Relaxed structures from a DFT study of interstitial H near the interface of amorphous HfO2 on amorphous InGaZn4O7

They can include metastable forms and reference structures, such as a clean host or a free molecule. Learned potentials proposed many of the starting structures, and made any amorphous part.

A periodic cell (Ga11HHf40In11O157Zn44, charge +1), relaxed in r2SCAN:
264
Lattice="11 0 0 0 11 0 0 0 26.5684" pbc="T T T"
O 4.398 8.611 0.119
O 2.959 6.467 0.645
O 10.951 7.12 0.556
In 1.487 2.521 0.849
O 6.774 8.972 0.912
O 9.717 9.499 0.882
Zn 7.338 7.112 1.115
Zn 0.151 10.794 1.052
O 6.175 5.553 1.316
Zn 5.894 1.8 1.441
Zn 2.864 8.368 1.425
O 1.873 9.973 1.43
O 1.296 4.482 1.475
O 5.176 10.981 1.525
In 7.986 10.518 1.584
O 10.861 1.58 2.021
Zn 4.421 6.009 1.965
Zn 3.327 0.057 2.146
Zn 10.163 7.927 2.183
O 7.796 1.449 2.305
O 2.628 1.857 2.479
Zn 5.539 9.146 2.502
O 5.392 3.252 2.588
O 8.899 4.129 2.674
Zn 6.925 4.368 2.695
Ga 9.299 2.365 2.767
O 8.419 7.257 2.788
O 4.234 7.807 2.857
Zn 1.463 5.177 3.225
O 3.444 5.428 3.613
O 7.046 9.959 3.58
Zn 0.981 1.839 3.716
In 3.728 3.219 3.743
O 0.107 6.509 3.655
O 10.254 9.175 3.916
O 3.985 10.575 4.004
In 9.043 5.708 4.122
Zn 5.784 0.236 4.378
O 1.712 3.526 4.444
Zn 8.2 8.678 4.441
O 9.951 1.876 4.51
O 7.089 4.879 4.625
Ga 3.628 7.065 4.579
O 2.187 8.352 4.573
Zn 10.124 10.941 4.716
Ga 0.399 7.955 4.771
O 5.022 2.058 5.032
O 1.266 0.298 5.091
Ga 2.734 10.032 5.166
Zn 6.357 3.362 5.465
O 8.265 7.198 5.676
O 5.043 7.388 5.707
Zn 1.038 4.684 5.923
O 10.04 4.957 5.867
Zn 9.552 3.063 6.096
Zn 6.519 6.145 6.085
O 8.891 10.403 6.117
O 2.357 6.087 6.286
O 6.003 10.846 6.386
Ga 1.174 1.345 6.641
O 0.08 7.936 6.578
O 7.761 2.42 6.74
Zn 5.361 8.988 6.74
Zn 4.664 1.299 6.763
Ga 7.679 0.504 6.944
O 0.444 2.985 6.929
O 5.35 4.512 6.876
O 3.292 9.5 6.884
In 9.462 6.569 7.324
O 2.844 1.138 7.41
Zn 10.185 9.559 7.363
Zn 3.702 5.295 7.465
Zn 1.975 7.647 7.554
O 0.112 0.279 7.716
O 7.63 5.522 7.981
In 6.594 3.647 8.399
O 6.345 8.347 8.352
O 5.229 2.026 8.494
Ga 2.656 10.454 8.461
Zn 0.627 3.88 8.714
O 10.69 5.576 8.733
O 7.689 0.267 8.764
O 9.404 8.395 8.767
O 2.591 4.142 8.877
O 3.497 6.892 8.851
O 1.471 9.069 8.853
Zn 3.304 2.353 9.186
Ga 0.231 0.919 9.445
Zn 4.626 8.359 9.444
Zn 5.743 0.551 9.606
In 6.723 6.46 9.601
O 4.199 10.256 9.587
O 2.031 0.762 9.838
O 10.65 2.588 9.809
In 7.705 9.344 9.796
O 5.341 4.89 10.045
In 10.948 8.946 10.314
Zn 8.287 1.354 10.438
O 7.361 3.103 10.402
In 3.277 5.495 10.435
O 10.094 10.89 10.414
Ga 10.273 5.917 10.463
O 8.422 6.126 10.876
O 6.034 7.988 10.862
O 4.047 2.098 11.021
O 6.883 0.029 11.114
O 0.512 7.113 11.103
Zn 5.546 3.344 11.326
O 8.904 8.887 11.519
In 3.331 10.971 11.511
Zn 8.399 4.264 11.61
O 10.4 4.538 11.709
Zn 10.766 2.618 11.762
O 1.588 9.773 11.922
O 2.27 4.567 12.061
O 3.697 6.832 12.127
Zn 2.055 7.929 12.192
Zn 9.42 10.624 12.278
O 9.071 1.593 12.353
Zn 2.701 2.644 12.37
Zn 8.298 7.373 12.543
Ga 5.149 7.896 12.575
O 4.688 9.689 12.579
Zn 6.412 10.615 12.895
O 0.996 1.781 12.964
Zn 0.524 5.435 13.071
O 5.15 3.887 13.198
O 3.794 0.933 13.424
O 6.544 6.994 13.415
O 8.145 4.107 13.532
Zn 3.418 5.103 13.605
Zn 1.068 10.811 13.683
O 1.4 7.073 13.795
O 9.549 6.649 13.867
O 10.216 9.935 13.907
Ga 8.44 2.341 13.959
Zn 6.444 5.065 13.967
O 6.688 1.53 14.153
O 7.186 9.575 14.297
O 2.853 3.173 14.385
Zn 10.764 8.072 14.36
O 10.865 4.235 14.595
Zn 4.079 10.249 14.581
Hf 4.68 2.297 14.704
O 4.542 8.186 14.73
O 2.21 9.663 14.848
H 6.872 1.05 15.038
Hf 1.019 2.624 14.996
O 9.507 1.595 15.26
Hf 9.243 5.247 15.331
O 3.109 5.722 15.437
Hf 2.604 7.687 15.436
Hf 8.813 10.241 15.413
Hf 6.508 7.833 15.542
O 1.061 0.77 15.577
O 7.233 5.869 15.603
O 4.752 0.705 16.015
O 5.032 3.772 16.07
O 8.501 8.314 16.109
O 8.165 3.708 16.197
O 0.67 7.927 16.178
O 7.496 0.53 16.372
O 10.273 9.968 16.703
O 1.775 3.286 16.785
Hf 1.352 10.245 16.894
O 5.393 6.611 17.019
O 5.912 9.133 17.014
O 9.795 5.988 17.09
Hf 3.331 4.626 17.153
O 2.94 8.796 17.176
Hf 8.734 2.062 17.296
Hf 6.592 4.735 17.387
Hf 10.163 7.96 17.533
Hf 5.843 0.097 17.65
O 1.967 0.687 18.095
O 10.219 3.488 18.087
Hf 4.487 7.946 18.201
O 10.212 1.01 18.29
O 2.955 6.263 18.302
O 7.257 2.951 18.36
Hf 0.912 2.291 18.517
O 4.874 4.317 18.504
O 7.686 5.847 18.727
O 0.42 9.317 18.691
O 7.589 0.414 18.848
O 8.768 8.685 18.907
O 4.744 9.919 18.963
O 5.121 1.52 19.195
O 2.315 3.832 19.171
Hf 9.564 5.115 19.185
O 0.188 6.722 19.204
Hf 9.383 10.61 19.573
O 5.631 7.44 19.839
Hf 4.193 3.27 20.092
Hf 1.806 5.684 20.078
Hf 7.216 2.039 20.323
Hf 7.667 7.703 20.29
O 8.64 3.67 20.422
O 0.64 2.026 20.522
Hf 1.133 8.866 20.465
Hf 4.384 0.015 20.561
O 2.739 7.573 20.62
O 2.421 10.381 20.609
O 8.985 1.149 20.819
O 10.942 4.674 20.751
O 8.972 6.415 20.941
O 5.896 3.447 21.111
O 10.88 10.397 21.064
O 3.363 1.714 21.188
O 3.531 4.979 21.196
O 8.355 9.54 21.263
O 6.209 0.52 21.389
Hf 10.016 2.761 21.581
Hf 4.696 7.401 21.686
Hf 1.6 0.796 21.879
O 4.724 9.471 21.883
O 10.96 7.987 22.05
O 6.72 8 22.158
O 1.393 5.932 22.316
Hf 10.197 5.908 22.483
O 5.739 5.9 22.632
O 7.835 2.542 22.669
Hf 6.614 10.048 22.708
O 1.698 3.188 22.92
Hf 9.912 9.885 22.87
O 10.832 1.162 22.965
Hf 6.533 4.086 22.986
O 1.596 9.717 23.003
Hf 2.904 4.634 23.137
O 10.288 3.954 23.22
O 8.265 5.497 23.447
O 3.57 7.327 23.367
Hf 1.533 7.696 23.476
O 4.606 3.491 23.628
O 8.296 10.902 23.551
O 2.396 0.973 23.798
O 8.847 8.279 23.779
Hf 7.112 7.094 24.102
O 5.727 0.611 24.216
Hf 0.508 2.473 24.518
O 10.945 6.727 24.48
O 6.071 8.909 24.496
Hf 7.747 1.513 24.654
O 2.437 5.689 24.831
O 10.773 9.699 24.765
Hf 4.071 1.887 24.862
Zn 9.123 4.158 24.916
O 7.174 3.584 24.977
Hf 1.846 10.429 25.025
O 9.531 2.104 25.127
O 5.603 6.116 25.246
O 2.134 8.409 25.295
Hf 3.911 7.154 25.465
O 2.387 2.936 25.565
O 10.97 4.12 25.749
Hf 9.848 8.111 25.656
O 3.672 0.035 25.782
O 8.185 7.015 25.914
O 0.82 0.897 26.053
Hf 5.563 10.184 26.064
O 7.287 0.385 26.308
Zn 5.907 4.407 26.276
O 5.106 2.611 26.39
Hf 1.091 5.649 26.408

A periodic cell (Ga11HHf40In11O157Zn44, charge +1), relaxed in r2SCAN:
264
Lattice="11 0 0 0 11 0 0 0 26.5684" pbc="T T T"
O 4.391 8.605 0.143
O 10.953 7.108 0.561
O 2.956 6.46 0.66
In 1.466 2.511 0.851
O 6.773 8.965 0.928
O 9.712 9.488 0.885
Zn 7.338 7.106 1.124
Zn 0.143 10.784 1.057
O 6.175 5.546 1.316
Zn 5.905 1.793 1.439
Zn 2.859 8.358 1.448
O 1.87 9.967 1.423
O 1.282 4.471 1.481
O 5.174 10.978 1.533
In 7.989 10.508 1.6
O 10.852 1.567 2.029
Zn 4.427 6.008 1.973
Zn 3.322 0.054 2.142
Zn 10.167 7.92 2.184
O 7.795 1.439 2.325
O 2.624 1.853 2.475
Zn 5.534 9.137 2.518
O 5.4 3.243 2.586
O 8.903 4.125 2.676
Zn 6.929 4.365 2.692
Ga 9.296 2.361 2.778
O 8.423 7.257 2.791
O 4.232 7.798 2.874
Zn 1.469 5.177 3.221
O 3.449 5.418 3.612
O 7.043 9.956 3.588
Zn 0.983 1.842 3.714
In 3.73 3.214 3.733
O 0.114 6.512 3.653
O 10.259 9.18 3.909
O 3.989 10.578 4
In 9.049 5.71 4.12
Zn 5.785 0.248 4.37
O 1.716 3.524 4.443
Zn 8.209 8.687 4.448
O 9.957 1.882 4.519
O 7.094 4.887 4.618
Ga 3.616 7.048 4.598
O 2.189 8.36 4.567
Zn 10.14 10.945 4.713
Ga 0.403 7.962 4.765
O 5.024 2.063 5.03
O 1.272 0.303 5.087
Ga 2.738 10.036 5.162
Zn 6.361 3.368 5.451
O 8.277 7.203 5.674
O 5.047 7.387 5.709
Zn 1.049 4.694 5.912
O 10.052 4.968 5.865
Zn 9.562 3.075 6.099
Zn 6.53 6.153 6.079
O 8.898 10.402 6.104
O 2.378 6.103 6.254
O 6.005 10.857 6.381
Ga 1.184 1.36 6.631
O 0.096 7.948 6.574
O 7.764 2.432 6.728
Zn 5.368 8.996 6.723
Zn 4.672 1.314 6.765
Ga 7.69 0.513 6.921
O 0.457 3.001 6.924
O 5.355 4.512 6.864
O 3.291 9.504 6.881
In 9.474 6.581 7.32
O 2.852 1.146 7.401
Zn 3.713 5.308 7.449
Zn 10.197 9.574 7.36
Zn 1.995 7.682 7.531
O 0.121 0.296 7.706
O 7.638 5.53 7.967
O 6.354 8.364 8.335
In 6.598 3.657 8.386
O 5.226 2.035 8.509
Ga 2.656 10.475 8.459
O 7.707 0.283 8.737
Zn 0.643 3.899 8.707
O 10.705 5.594 8.731
O 3.503 6.924 8.818
O 9.411 8.4 8.752
O 2.608 4.161 8.858
O 1.476 9.09 8.852
Zn 3.313 2.372 9.188
Ga 0.232 0.943 9.434
Zn 4.635 8.389 9.423
Zn 5.756 0.528 9.572
In 6.73 6.474 9.58
O 4.19 10.278 9.588
O 2.036 0.799 9.833
O 10.658 2.614 9.794
In 7.719 9.352 9.785
O 5.334 4.917 10.017
In 10.953 8.955 10.307
Zn 8.255 1.366 10.413
O 7.354 3.133 10.391
In 3.279 5.547 10.405
O 10.11 10.89 10.387
Ga 10.278 5.93 10.458
O 6.038 8.001 10.835
O 8.422 6.144 10.866
O 4.027 2.138 11.065
O 0.511 7.131 11.111
O 6.891 10.992 11.071
Zn 5.551 3.377 11.306
In 3.314 0.024 11.522
O 8.924 8.89 11.503
Zn 8.389 4.289 11.615
O 10.383 4.561 11.716
Zn 10.719 2.639 11.751
O 1.596 9.806 11.939
O 2.228 4.663 12.003
O 3.715 6.882 12.118
Zn 2.06 7.962 12.195
Zn 9.425 10.641 12.246
O 9.054 1.603 12.28
Zn 2.608 2.75 12.278
Zn 8.328 7.39 12.537
Ga 5.181 7.949 12.542
O 4.701 9.737 12.554
O 0.98 1.822 12.934
Zn 6.386 10.773 12.905
O 5.13 4.047 13.14
Zn 0.469 5.499 13.078
O 6.569 7.072 13.416
O 3.679 0.919 13.513
O 8.148 4.117 13.542
Zn 3.392 5.228 13.551
Zn 1.044 10.858 13.689
O 6.513 1.629 13.757
Ga 8.249 2.287 13.846
O 1.41 7.108 13.801
Zn 6.481 5.142 13.934
O 9.582 6.656 13.864
O 10.201 9.96 13.876
O 2.882 3.272 14.259
O 7.095 9.663 14.348
Zn 10.767 8.126 14.356
Hf 4.752 2.406 14.493
Zn 4.029 10.196 14.485
O 10.883 4.253 14.636
O 4.514 8.205 14.742
Hf 1.107 2.691 14.948
O 2.165 9.695 14.899
O 9.282 1.516 15.161
Hf 9.255 5.273 15.352
O 3.107 5.738 15.437
Hf 8.755 10.315 15.38
H 5.923 0.463 15.515
Hf 2.588 7.692 15.475
O 0.978 0.848 15.571
O 7.234 5.891 15.604
Hf 6.485 7.853 15.568
O 5.034 0.631 15.897
O 5.038 3.717 16.019
O 8.475 8.329 16.093
O 8.178 3.757 16.219
O 0.655 7.922 16.187
O 7.568 0.425 16.614
O 10.261 9.98 16.623
O 1.846 3.279 16.759
Hf 1.311 10.268 16.865
O 5.362 6.551 17.03
Hf 3.372 4.613 17.126
O 9.81 6.023 17.126
O 5.894 9.08 17.085
Hf 8.755 2.082 17.208
O 2.915 8.784 17.22
Hf 6.588 4.687 17.376
Hf 10.102 8.023 17.487
Hf 5.928 0.021 17.853
O 10.258 3.505 18.037
O 1.966 0.699 18.054
Hf 4.461 7.891 18.241
O 10.15 1.017 18.294
O 7.247 2.781 18.33
O 2.968 6.221 18.31
Hf 0.911 2.293 18.506
O 4.882 4.229 18.491
O 7.674 5.732 18.708
O 0.326 9.401 18.671
O 8.752 8.655 18.924
O 4.732 9.844 19.046
O 7.478 0.185 19.113
O 5.085 1.451 19.227
O 2.313 3.794 19.181
Hf 9.556 5.092 19.183
O 0.29 6.846 19.315
Hf 9.409 10.582 19.596
O 5.661 7.403 19.859
Hf 4.18 3.22 20.101
Hf 1.837 5.659 20.087
Hf 7.672 7.721 20.347
Hf 7.22 1.975 20.366
O 8.661 3.619 20.369
Hf 1.08 8.756 20.391
O 0.641 1.981 20.506
O 2.779 7.558 20.596
O 2.391 10.306 20.591
Hf 4.343 10.959 20.622
O 10.953 4.659 20.725
O 9.007 1.116 20.847
O 8.973 6.388 20.922
O 5.897 3.412 21.102
O 10.89 10.332 21.077
O 3.329 1.669 21.206
O 3.552 4.956 21.191
O 8.378 9.502 21.308
O 6.156 0.518 21.473
Hf 10.034 2.74 21.568
Hf 4.695 7.382 21.695
Hf 1.576 0.712 21.869
O 4.698 9.441 21.947
O 10.956 7.972 22.067
O 6.708 7.996 22.193
O 1.404 5.932 22.308
Hf 10.21 5.894 22.475
O 7.841 2.528 22.649
O 5.741 5.878 22.638
Hf 6.587 10.045 22.771
O 1.714 3.225 22.948
Hf 9.896 9.863 22.88
O 10.831 1.15 22.952
Hf 6.533 4.065 22.978
O 1.616 9.712 23.036
Hf 2.935 4.653 23.148
O 10.294 3.944 23.201
O 8.274 5.49 23.439
O 3.563 7.277 23.372
Hf 1.534 7.694 23.482
O 4.616 3.469 23.628
O 8.289 10.892 23.573
O 2.36 0.976 23.807
O 8.837 8.267 23.802
Hf 7.11 7.07 24.12
O 5.728 0.575 24.245
Hf 0.532 2.458 24.503
O 10.948 6.711 24.482
O 6.058 8.881 24.534
Hf 7.752 1.506 24.673
O 10.773 9.678 24.774
Hf 4.059 1.878 24.868
Zn 9.139 4.145 24.901
O 2.446 5.67 24.855
O 7.182 3.576 24.967
Hf 1.841 10.418 25.044
O 9.54 2.096 25.111
O 5.595 6.099 25.255
O 2.14 8.393 25.302
Hf 3.908 7.149 25.483
O 2.399 2.915 25.587
O 10.983 4.101 25.741
Hf 9.846 8.093 25.663
O 3.667 0.027 25.787
O 8.186 6.989 25.927
O 0.809 0.888 26.06
Hf 5.559 10.177 26.088
O 7.292 0.386 26.329
Zn 5.911 4.395 26.274
O 5.122 2.595 26.381
Hf 1.091 5.636 26.413

A periodic cell (Ga11HHf40In11O157Zn44, charge +1), relaxed in r2SCAN:
264
Lattice="11 0 0 0 11 0 0 0 26.5684" pbc="T T T"
O 4.399 8.614 0.106
O 2.964 6.465 0.636
O 10.95 7.122 0.554
In 1.484 2.528 0.858
O 6.771 8.977 0.913
O 9.713 9.502 0.885
Zn 7.338 7.12 1.119
Zn 0.14 10.803 1.058
O 6.176 5.56 1.319
Zn 5.896 1.806 1.442
Zn 2.868 8.373 1.413
O 1.88 9.985 1.375
O 1.29 4.49 1.477
O 5.177 10.986 1.524
In 7.981 10.522 1.588
O 10.859 1.583 2.027
Zn 4.419 6.01 1.963
Zn 3.325 0.062 2.135
Zn 10.162 7.926 2.186
O 7.794 1.453 2.311
O 2.627 1.858 2.482
Zn 5.536 9.15 2.506
O 5.39 3.258 2.587
O 8.898 4.133 2.678
Zn 6.923 4.373 2.699
Ga 9.296 2.369 2.775
O 8.418 7.261 2.79
O 4.229 7.811 2.848
Zn 1.463 5.181 3.227
O 3.445 5.431 3.61
O 7.044 9.96 3.581
Zn 0.981 1.844 3.721
In 3.73 3.221 3.748
O 0.105 6.512 3.654
O 10.26 9.179 3.913
O 3.984 10.573 3.992
In 9.041 5.712 4.127
Zn 5.78 0.24 4.377
O 1.713 3.53 4.443
Zn 8.201 8.684 4.448
O 9.953 1.879 4.515
O 7.088 4.88 4.628
Ga 3.63 7.067 4.575
O 2.188 8.354 4.569
Zn 10.132 10.944 4.717
Ga 0.401 7.957 4.772
O 5.022 2.059 5.035
O 1.273 0.302 5.087
Ga 2.738 10.034 5.163
Zn 6.361 3.361 5.472
O 8.268 7.199 5.677
O 5.049 7.389 5.697
Zn 1.039 4.685 5.924
O 10.043 4.958 5.869
Zn 9.555 3.065 6.104
Zn 6.52 6.143 6.092
O 8.891 10.401 6.108
O 2.362 6.084 6.285
O 6.004 10.845 6.38
Ga 1.184 1.347 6.641
O 0.085 7.934 6.577
O 7.762 2.422 6.739
Zn 5.365 8.986 6.738
Zn 4.672 1.302 6.772
Ga 7.681 0.505 6.936
O 0.45 2.985 6.929
O 5.351 4.504 6.879
O 3.297 9.5 6.878
In 9.462 6.567 7.328
O 2.852 1.137 7.411
Zn 10.183 9.559 7.357
Zn 3.705 5.289 7.468
Zn 1.987 7.647 7.546
O 0.126 0.271 7.709
O 7.628 5.519 7.982
O 6.346 8.339 8.347
In 6.59 3.645 8.413
O 5.235 2.015 8.51
Ga 2.662 10.452 8.461
Zn 0.636 3.881 8.715
O 10.672 5.561 8.748
O 9.401 8.38 8.748
O 7.699 0.267 8.751
O 3.506 6.885 8.844
O 2.6 4.136 8.885
O 1.488 9.058 8.853
Zn 3.313 2.348 9.205
Ga 0.237 0.911 9.44
Zn 4.629 8.355 9.439
Zn 5.742 0.54 9.631
In 6.723 6.45 9.605
O 4.197 10.247 9.592
O 2.038 0.76 9.839
O 10.67 2.584 9.807
In 7.705 9.341 9.786
O 5.345 4.878 10.037
In 10.953 8.915 10.294
Zn 8.27 1.339 10.419
O 7.369 3.104 10.422
In 3.29 5.496 10.436
O 10.107 10.855 10.379
Ga 10.254 5.901 10.48
O 8.403 6.101 10.903
O 6.04 7.984 10.86
O 4.065 2.079 11.042
O 0.517 7.088 11.102
O 6.9 10.978 11.105
Zn 5.565 3.331 11.348
O 8.929 8.852 11.486
In 3.317 10.964 11.519
Zn 8.392 4.25 11.665
O 10.386 4.535 11.741
Zn 10.779 2.621 11.754
O 1.575 9.776 11.937
O 2.273 4.571 12.061
O 3.697 6.859 12.109
Zn 2.054 7.938 12.191
Zn 9.428 10.589 12.237
O 9.104 1.563 12.285
Zn 2.732 2.646 12.395
Zn 8.256 7.402 12.53
Ga 5.148 7.933 12.562
O 4.695 9.72 12.594
O 1.003 1.808 12.971
Zn 0.604 5.42 13.035
Zn 6.368 10.759 12.952
O 5.115 3.981 13.158
O 6.523 7.016 13.424
O 3.689 0.913 13.461
O 8.148 4.051 13.61
Zn 3.466 5.118 13.591
Zn 1.042 10.845 13.693
O 6.54 1.604 13.814
Ga 8.308 2.182 13.843
O 1.388 7.087 13.796
Zn 6.419 5.096 13.947
O 9.518 6.697 13.871
O 10.193 9.955 13.892
Zn 10.768 8.118 14.339
O 7.163 9.557 14.278
O 2.921 3.193 14.402
O 10.906 4.265 14.609
Zn 4.036 10.23 14.596
Hf 4.769 2.222 14.669
O 4.493 8.196 14.749
O 2.142 9.68 14.897
Hf 1.091 2.668 14.976
O 9.312 1.519 15.246
Hf 9.259 5.287 15.242
O 3.135 5.733 15.423
Hf 8.74 10.274 15.389
Hf 2.563 7.682 15.462
Hf 6.49 7.836 15.537
O 0.975 0.831 15.602
H 7.381 3.421 15.612
O 7.219 5.842 15.608
O 4.71 0.68 16.026
O 5.143 3.726 16.056
O 8.44 8.308 16.129
O 8.094 3.668 16.216
O 0.62 7.872 16.179
O 7.471 0.446 16.477
O 10.238 9.938 16.657
O 1.792 3.309 16.793
Hf 1.291 10.262 16.888
O 5.845 9.12 17.008
Hf 3.361 4.609 17.104
O 9.714 5.952 17.057
O 5.389 6.604 17.052
O 2.882 8.795 17.208
Hf 8.686 1.921 17.384
Hf 6.558 4.828 17.493
Hf 10.096 7.954 17.504
Hf 5.808 0.093 17.634
O 1.954 0.688 18.085
O 10.18 3.452 18.064
Hf 4.452 7.964 18.213
O 10.218 0.963 18.304
O 2.932 6.231 18.25
O 7.301 3.018 18.414
Hf 0.91 2.295 18.497
O 4.868 4.334 18.511
O 0.354 9.312 18.697
O 7.693 5.91 18.792
O 7.615 0.501 18.886
O 8.724 8.704 18.908
O 4.746 9.91 18.985
O 5.102 1.527 19.19
O 2.323 3.808 19.173
Hf 9.58 5.098 19.183
O 0.16 6.68 19.155
Hf 9.379 10.592 19.623
O 5.621 7.436 19.835
Hf 1.813 5.677 20.036
Hf 4.182 3.253 20.098
Hf 7.665 7.684 20.288
Hf 7.24 2.075 20.383
Hf 1.139 8.876 20.447
O 0.677 2.011 20.507
O 8.665 3.701 20.48
Hf 4.395 0.021 20.571
O 2.751 7.578 20.553
O 2.427 10.383 20.605
O 10.979 4.657 20.72
O 9.019 1.175 20.849
O 9.004 6.43 20.949
O 5.882 3.477 21.113
O 10.897 10.406 21.079
O 3.381 1.711 21.225
O 3.515 4.981 21.183
O 8.369 9.552 21.279
O 6.221 0.52 21.387
Hf 10.086 2.771 21.57
Hf 4.695 7.416 21.68
Hf 1.613 0.785 21.898
O 4.724 9.481 21.895
O 10.976 8.012 22.045
O 6.722 8.009 22.151
O 1.387 5.954 22.304
Hf 10.201 5.917 22.491
O 5.728 5.918 22.624
O 7.766 2.529 22.675
Hf 6.62 10.053 22.715
O 1.681 3.198 22.913
Hf 9.916 9.898 22.881
O 10.841 1.173 22.965
Hf 6.515 4.103 23.001
O 1.621 9.738 23.024
Hf 2.888 4.648 23.122
O 10.282 3.967 23.212
O 8.257 5.505 23.45
O 3.558 7.338 23.356
Hf 1.528 7.713 23.482
O 4.591 3.509 23.634
O 8.297 10.909 23.562
O 2.379 0.993 23.827
O 8.85 8.287 23.779
Hf 7.113 7.104 24.102
O 5.721 0.616 24.22
Hf 0.51 2.475 24.525
O 10.937 6.734 24.475
O 6.075 8.916 24.494
Hf 7.735 1.526 24.653
O 2.428 5.698 24.821
O 10.778 9.702 24.77
Hf 4.066 1.903 24.868
Zn 9.122 4.166 24.915
O 7.175 3.598 24.987
O 9.527 2.114 25.113
Hf 1.851 10.434 25.057
O 5.603 6.118 25.238
O 2.129 8.407 25.304
Hf 3.909 7.155 25.457
O 2.385 2.951 25.577
O 10.966 4.128 25.745
Hf 9.845 8.117 25.661
O 3.676 0.049 25.792
O 8.181 7.025 25.915
O 0.81 0.909 26.061
Hf 5.565 10.192 26.064
O 7.285 0.395 26.312
Zn 5.91 4.416 26.284
O 5.107 2.62 26.392
Hf 1.091 5.652 26.407
